Relaxed point defects in IrN2 (P21/c)

Each is one defect in a periodic cell, named by the atoms that it adds and removes. Nearby atoms may have rearranged, and its site needn't be the most stable one. Unless it was free, the lattice is the bulk crystal's, which may come from another functional.

One interstitial Au atom (AuIr24N48, net moment 0.4 μB), relaxed in r2SCAN with the lattice free:
73
Lattice="-6.3588 -4.9176 4.5863 -6.3745 4.9836 4.6337 10.7699 -0.1087 -18.6892" pbc="T T T"
N 9.575 -0.53 -17.717
N 8.685 0.369 -17.061
N 6.503 -0.491 -15.594
Ir 8.479 -0.07 -15.027
N 5.634 0.419 -14.953
N 5.669 -2.11 -13.303
N 3.197 -0.535 -13.13
Ir 5.19 -0.054 -12.998
Ir 2.809 -2.519 -12.795
N 4.796 -3.019 -12.66
Ir 2.849 2.46 -12.721
N 4.884 1.947 -12.618
N 2.295 0.382 -12.516
N 4.942 -0.469 -10.98
N 2.436 -2.032 -10.822
N 2.444 2.923 -10.786
Ir 2.074 -0.04 -10.469
N 4.072 0.442 -10.346
N 1.551 2.01 -10.17
N 1.559 -2.933 -10.145
N -0.584 -2.07 -8.686
N 1.696 -0.511 -8.497
Ir 3.729 -0.085 -8.398
Ir -1.149 -0.02 -8.389
Ir 1.237 2.445 -8.184
Ir 1.372 -2.502 -8.097
N 0.801 -4.541 -7.863
N 0.815 0.393 -7.826
N -1.345 -0.439 -6.34
N 0.578 2.857 -6.222
Ir -1.881 -2.473 -6.095
N 0.987 -2.016 -6.122
Ir -1.972 2.441 -6.05
Ir 0.614 -0.03 -5.757
N -2.269 0.456 -5.682
N 2.773 0.303 -5.638
N 0.077 -2.918 -5.463
N -0.054 1.967 -5.421
N -2.14 -2.029 -4.116
N -2.092 2.879 -3.991
N -4.7 -0.464 -3.879
N 0.254 -0.484 -3.766
Ir -2.633 0.028 -3.704
N -3.127 -2.946 -3.63
Ir -0.126 -2.493 -3.403
Ir -0.111 2.46 -3.404
N -3 1.992 -3.328
N -0.643 0.42 -3.098
Ir -2.322 -3.327 -1.95
N -2.692 -0.149 -1.598
N -2.811 4.324 -1.637
Ir -3.39 2.476 -1.354
Au -3.914 -1.709 -1.244
Ir -5.856 0.01 -1.183
Ir -0.785 0.057 -1.001
N -3.678 0.611 -0.9
N -1.384 2.074 -0.745
N -3.573 2.939 0.7
N -6.056 -0.473 0.811
N -3.514 -1.978 0.924
Ir -4.052 0.061 1.094
N -4.419 -2.906 1.363
N -4.444 2.039 1.387
N -6.963 0.373 1.467
N -6.825 -1.974 3.167
Ir -4.789 2.531 3.34
N -6.721 3.068 3.327
Ir -4.837 -2.435 3.358
Ir -7.091 -0.027 3.582
N -7.486 2.151 4.074
Ir -10.442 0.073 5.578
N -10.648 -0.339 7.633
N -11.534 0.562 8.319
